Relaxed structures: BeAg2GeS4

In BeAg2GeS4, every Ag atom was replaced by Na or Cu. Each began in the structure of BeAg2GeS4, and the atoms and the lattice relaxed within its symmetry.

BeAg2GeS4 (I-4), relaxed in HSE06 (VASP):
{"group": "I-4", "cell": {"a": 5.667, "c": 9.868}, "sites": [["Ag", "2a", 0, 0, 0], ["Ag", "2d", 0, 0.5, 0.75], ["Be", "2b", 0, 0, 0.5], ["Ge", "2c", 0, 0.5, 0.25], ["S", "8g", 0.192, 0.243, 0.3805]]}

BeAg2GeS4 (I-4), relaxed in PBEsol (VASP):
{"group": "I-4", "cell": {"a": 5.557, "c": 9.942}, "sites": [["Ag", "2a", 0, 0, 0], ["Ag", "2d", 0, 0.5, 0.75], ["Be", "2b", 0, 0, 0.5], ["Ge", "2c", 0, 0.5, 0.25], ["S", "8g", 0.2008, 0.2405, 0.3814]]}

BeAg2GeS4 (I-4), relaxed in SOGGA (VASP):
{"group": "I-4", "cell": {"a": 5.536, "c": 9.889}, "sites": [["Ag", "2a", 0, 0, 0], ["Ag", "2d", 0, 0.5, 0.75], ["Be", "2b", 0, 0, 0.5], ["Ge", "2c", 0, 0.5, 0.25], ["S", "8g", 0.2014, 0.2405, 0.3814]]}

BeNa2GeS4 (I-4), relaxed in PBEsol (VASP):
{"group": "I-4", "cell": {"a": 6.238, "c": 8.372}, "sites": [["Be", "2b", 0, 0, 0.5], ["Ge", "2c", 0, 0.5, 0.25], ["Na", "2a", 0, 0, 0], ["Na", "2d", 0, 0.5, 0.75], ["S", "8g", 0.1718, 0.2468, 0.3873]]}

BeCu2GeS4 (I-4), relaxed in SOGGA (VASP):
{"group": "I-4", "cell": {"a": 5.149, "c": 10.025}, "sites": [["Be", "2b", 0, 0, 0.5], ["Cu", "2a", 0, 0, 0], ["Cu", "2d", 0, 0.5, 0.75], ["Ge", "2c", 0, 0.5, 0.25], ["S", "8g", 0.2367, 0.2378, 0.3815]]}

BeNa2GeS4 (I-4), held on the lattice of BeAg2GeS4, relaxed in HSE06 (VASP):
{"group": "I-4", "cell": {"a": 5.667, "c": 9.868}, "sites": [["Be", "2b", 0, 0, 0.5], ["Ge", "2c", 0, 0.5, 0.25], ["Na", "2a", 0, 0, 0], ["Na", "2d", 0, 0.5, 0.75], ["S", "8g", 0.1798, 0.2432, 0.3809]]}

BeNa2GeS4 (I-4), held on the lattice of BeAg2GeS4, relaxed in PBEsol (VASP):
{"group": "I-4", "cell": {"a": 5.557, "c": 9.942}, "sites": [["Be", "2b", 0, 0, 0.5], ["Ge", "2c", 0, 0.5, 0.25], ["Na", "2a", 0, 0, 0], ["Na", "2d", 0, 0.5, 0.75], ["S", "8g", 0.1833, 0.2415, 0.3817]]}

BeNa2GeS4 (I-4), held on the lattice of BeAg2GeS4, relaxed in r2SCAN (VASP):
{"group": "I-4", "cell": {"a": 5.663, "c": 9.85}, "sites": [["Be", "2b", 0, 0, 0.5], ["Ge", "2c", 0, 0.5, 0.25], ["Na", "2a", 0, 0, 0], ["Na", "2d", 0, 0.5, 0.75], ["S", "8g", 0.1819, 0.2433, 0.381]]}
